Relaxed structures: Im-3m Li(110) on Fm-3m Fe3Al(110)

11 cells of Li(110) on 4 of Fe3Al(110), with [1-13] along [001]; the film is strained by −0.1% and −0.1% in the plane and +0.1% along its normal. The learned potential PET-MAD placed the film on the substrate, for up to three pairs of terminations. DFT then relaxed up to 6 Å on each side of the interface, with the rest of the substrate held and the rest of the film rigid, and the same atoms of each slab alone.

The interface (Al24Fe72Li55), relaxed in r2SCAN+rVV10:
151
Lattice="0 5.7546 0 -16.2765 0 0 0 0 35.84" pbc="T T F"
Al -14.242 0 6.775
Al -10.173 0 6.775
Al -6.104 0 6.775
Al -2.035 0 6.775
Fe -12.207 1.439 6.775
Fe -8.138 1.439 6.775
Fe -4.069 1.439 6.775
Fe 0 1.439 6.775
Fe -14.242 2.877 6.775
Fe -10.173 2.877 6.775
Fe -6.104 2.877 6.775
Fe -2.035 2.877 6.775
Fe -12.207 4.316 6.775
Fe -8.138 4.316 6.775
Fe -4.069 4.316 6.775
Fe 0 4.316 6.775
Fe -12.207 0 8.809
Fe -8.138 0 8.809
Fe -4.069 0 8.809
Fe 0 0 8.809
Fe -14.242 1.439 8.809
Fe -10.173 1.439 8.809
Fe -6.104 1.439 8.809
Fe -2.035 1.439 8.809
Al -12.207 2.877 8.809
Al -8.138 2.877 8.809
Al -4.069 2.877 8.809
Al 0 2.877 8.809
Fe -14.242 4.316 8.809
Fe -10.173 4.316 8.809
Fe -6.104 4.316 8.809
Fe -2.035 4.316 8.809
Al -14.242 0 10.844
Al -10.173 0 10.844
Al -6.104 0 10.844
Al -2.035 0 10.844
Fe -12.207 1.439 10.844
Fe -8.138 1.439 10.844
Fe -4.069 1.439 10.844
Fe 0 1.439 10.844
Fe -14.242 2.877 10.844
Fe -10.173 2.877 10.844
Fe -6.104 2.877 10.844
Fe -2.035 2.877 10.844
Fe -12.207 4.316 10.844
Fe -8.138 4.316 10.844
Fe -4.069 4.316 10.844
Fe 0 4.316 10.844
Fe -16.275 0.004 12.878
Fe -4.074 0.002 12.887
Fe -14.244 1.444 12.886
Fe -10.175 1.436 12.899
Fe -2.034 1.437 12.897
Fe -6.107 1.452 12.892
Al -12.209 2.879 12.886
Al -8.146 2.878 12.885
Al -4.065 2.876 12.886
Al -0.002 2.876 12.882
Fe -14.243 4.311 12.885
Fe -10.177 4.317 12.897
Fe -6.104 4.303 12.893
Fe -2.036 4.319 12.899
Fe -12.211 5.75 12.882
Fe -8.137 5.753 12.887
Al -6.108 0.002 14.922
Fe -12.213 1.432 14.89
Fe 0.001 1.442 14.909
Fe -8.147 1.456 14.915
Fe -4.071 1.453 14.91
Fe -14.246 2.88 14.931
Fe -12.215 4.309 14.919
Fe -8.143 4.299 14.909
Fe -4.069 4.303 14.913
Fe -0.004 4.326 14.882
Al -14.245 5.752 14.93
Al -2.037 0.007 14.961
Fe -10.182 2.881 14.954
Fe -6.107 2.878 14.972
Fe -2.034 2.874 14.951
Al -10.179 5.747 14.957
Fe -12.213 0.028 16.846
Fe -4.036 0.005 16.805
Fe -8.18 5.745 16.798
Fe -0.01 5.731 16.841
Al -12.212 2.807 16.938
Al -0.006 2.941 16.919
Fe -14.302 1.442 17.022
Fe -10.153 1.455 17.04
Al -8.109 2.888 16.993
Al -4.119 2.872 16.98
Fe -14.197 4.317 17.035
Fe -2.061 4.291 17.043
Fe -6.112 1.353 17.071
Fe -2.018 1.441 17.091
Fe -10.212 4.323 17.091
Fe -6.111 4.405 17.065
Li -7.619 0.158 19.274
Li -10.475 0.312 19.301
Li -13.245 1.127 19.315
Li -16.209 1.709 19.28
Li -12.414 3.998 19.309
Li -15.425 4.562 19.292
Li -1.914 5.46 19.302
Li -4.752 5.67 19.276
Li -2.936 2.627 19.41
Li -6.151 2.899 19.353
Li -9.377 3.139 19.412
Li -11.367 2.271 21.799
Li -14.344 2.856 21.799
Li -1.049 3.437 21.794
Li -15.831 0.27 21.926
Li -2.491 0.821 21.923
Li -5.452 1.295 21.874
Li -8.403 1.735 21.898
Li -4.043 3.978 21.884
Li -7.01 4.426 21.869
Li -9.972 4.899 21.916
Li -12.901 5.451 21.936
Li -7.713 0.238 24.323
Li -10.672 0.761 24.323
Li -13.631 1.284 24.323
Li -0.314 1.807 24.323
Li -3.274 2.331 24.323
Li -6.233 2.854 24.323
Li -9.192 3.377 24.323
Li -12.152 3.9 24.323
Li -15.111 4.423 24.323
Li -1.794 4.946 24.323
Li -4.753 5.47 24.323
Li -15.85 0.24 26.741
Li -2.533 0.764 26.741
Li -5.492 1.287 26.741
Li -8.452 1.81 26.741
Li -11.411 2.333 26.741
Li -14.37 2.856 26.741
Li -1.053 3.379 26.741
Li -4.013 3.902 26.741
Li -6.972 4.426 26.741
Li -9.931 4.949 26.741
Li -12.891 5.472 26.741
Li -7.711 0.243 29.105
Li -10.67 0.766 29.105
Li -13.63 1.289 29.105
Li -0.313 1.812 29.105
Li -3.272 2.335 29.105
Li -6.231 2.858 29.105
Li -9.191 3.381 29.105
Li -12.15 3.905 29.105
Li -15.11 4.428 29.105
Li -1.792 4.951 29.105
Li -4.752 5.474 29.105

The strained slab of Im-3m Li(110) alone (Li55), relaxed in r2SCAN+rVV10:
55
Lattice="0 5.7546 0 -16.2765 0 0 0 0 23.04" pbc="T T F"
Li -7.715 0.233 6.741
Li -10.675 0.756 6.741
Li -13.634 1.279 6.741
Li -0.317 1.802 6.741
Li -3.276 2.325 6.741
Li -6.236 2.848 6.741
Li -9.195 3.372 6.741
Li -12.154 3.895 6.741
Li -15.114 4.418 6.741
Li -1.797 4.941 6.741
Li -4.756 5.464 6.741
Li -15.853 0.231 9.103
Li -2.536 0.754 9.103
Li -5.495 1.277 9.103
Li -8.455 1.801 9.103
Li -11.414 2.324 9.103
Li -14.373 2.847 9.103
Li -1.056 3.37 9.103
Li -4.016 3.893 9.103
Li -6.975 4.416 9.103
Li -9.934 4.939 9.103
Li -12.893 5.463 9.103
Li -7.716 0.228 11.517
Li -10.675 0.751 11.517
Li -13.635 1.274 11.517
Li -0.318 1.797 11.517
Li -3.277 2.32 11.517
Li -6.236 2.843 11.517
Li -9.196 3.367 11.517
Li -12.155 3.89 11.517
Li -15.114 4.413 11.517
Li -1.797 4.936 11.517
Li -4.757 5.459 11.517
Li -15.854 0.23 13.935
Li -2.537 0.753 13.935
Li -5.496 1.276 13.935
Li -8.455 1.8 13.935
Li -11.415 2.323 13.935
Li -14.374 2.846 13.935
Li -1.057 3.369 13.935
Li -4.016 3.892 13.935
Li -6.976 4.415 13.935
Li -9.935 4.938 13.935
Li -12.894 5.462 13.935
Li -7.715 0.232 16.299
Li -10.674 0.755 16.299
Li -13.633 1.278 16.299
Li -0.316 1.802 16.299
Li -3.276 2.325 16.299
Li -6.235 2.848 16.299
Li -9.194 3.371 16.299
Li -12.154 3.894 16.299
Li -15.113 4.417 16.299
Li -1.796 4.941 16.299
Li -4.755 5.464 16.299
